Relaxed crystal structures

ZrTe2 (P-3m1), relaxed in r2SCAN:
{"group": "P-3m1", "cell": {"a": 4.025, "c": 6.958}, "sites": [["Zr", "1a", 0, 0, 0], ["Te", "2d", "1/3", "2/3", 0.2527]]}

BiTe2 (P-3m1), relaxed in r2SCAN:
{"group": "P-3m1", "cell": {"a": 4.562, "c": 5.648}, "sites": [["Bi", "1a", 0, 0, 0], ["Te", "2d", "1/3", "2/3", 0.3115]]}

LiTe2 (P-3m1), relaxed in r2SCAN:
{"group": "P-3m1", "cell": {"a": 4.404, "c": 4.657}, "sites": [["Li", "1a", 0, 0, 0], ["Te", "2d", "1/3", "2/3", 0.2647]]}

LiTe3 (R-3m), no spin, relaxed in r2SCAN:
{"group": "R-3m", "cell": {"a": 4.41, "c": 20.107}, "sites": [["Li", "3a", 0, 0, 0], ["Te", "3b", 0, 0, 0.5], ["Te", "6c", 0, 0, 0.2597]]}

BiTe2 (P4/nmm), no spin, relaxed in r2SCAN:
{"group": "P4/nmm", "origin": 2, "cell": {"a": 4.499, "c": 9.454}, "sites": [["Te", "2a", 0.75, 0.25, 0], ["Bi", "2c", 0.25, 0.25, 0.3062], ["Te", "2c", 0.25, 0.25, 0.6267]]}

SnTe2 (P3m1), relaxed in r2SCAN:
{"group": "P3m1", "cell": {"a": 4.409, "c": 17.71}, "sites": [["Te", "1a", 0, 0, 0], ["Sn", "1b", "1/3", "2/3", 0.0894], ["Te", "1c", "2/3", "1/3", 0.221], ["Sn", "1a", 0, 0, 0.3129], ["Te", "1b", "1/3", "2/3", 0.4397], ["Sn", "1c", "2/3", "1/3", 0.5341], ["Te", "1a", 0, 0, 0.6484], ["Te", "1b", "1/3", "2/3", 0.7531], ["Te", "1c", "2/3", "1/3", 0.8506]]}

PbTe2 (P3m1), relaxed in r2SCAN:
{"group": "P3m1", "cell": {"a": 4.511, "c": 17.714}, "sites": [["Te", "1a", 0, 0, 0], ["Pb", "1b", "1/3", "2/3", 0.0952], ["Te", "1c", "2/3", "1/3", 0.2246], ["Pb", "1a", 0, 0, 0.3211], ["Te", "1b", "1/3", "2/3", 0.4489], ["Pb", "1c", "2/3", "1/3", 0.5467], ["Te", "1a", 0, 0, 0.6706], ["Te", "1b", "1/3", "2/3", 0.7735], ["Te", "1c", "2/3", "1/3", 0.8667]]}

BiTe2 (P-3m1), relaxed in PBEsol:
{"group": "P-3m1", "cell": {"a": 4.518, "c": 5.514}, "sites": [["Bi", "1a", 0, 0, 0], ["Te", "2d", "1/3", "2/3", 0.3188]]}

SbTe2 (P-3m1), relaxed in PBEsol:
{"group": "P-3m1", "cell": {"a": 4.383, "c": 5.54}, "sites": [["Sb", "1a", 0, 0, 0], ["Te", "2d", "1/3", "2/3", 0.3134]]}

TiTe2 (P-3m1), relaxed in r2SCAN:
{"group": "P-3m1", "cell": {"a": 3.799, "c": 6.92}, "sites": [["Ti", "1a", 0, 0, 0], ["Te", "2d", "1/3", "2/3", 0.2457]]}

PdTe2 (Pa-3), no spin, relaxed in r2SCAN:
{"group": "Pa-3", "cell": {"a": 6.676}, "sites": [["Pd", "4a", 0, 0, 0], ["Te", "8c", 0.3747, 0.3747, 0.3747]]}

NiTe2 (Pa-3), relaxed in PBEsol:
{"group": "Pa-3", "cell": {"a": 6.303}, "sites": [["Ni", "4a", 0, 0, 0], ["Te", "8c", 0.3635, 0.3635, 0.3635]]}

PdTe2 (Pa-3), relaxed in PBEsol:
{"group": "Pa-3", "cell": {"a": 6.572}, "sites": [["Pd", "4a", 0, 0, 0], ["Te", "8c", 0.3685, 0.3685, 0.3685]]}

NiTe2 (Pa-3), relaxed in r2SCAN:
{"group": "Pa-3", "cell": {"a": 6.469}, "sites": [["Ni", "4a", 0, 0, 0], ["Te", "8c", 0.3726, 0.3726, 0.3726]]}
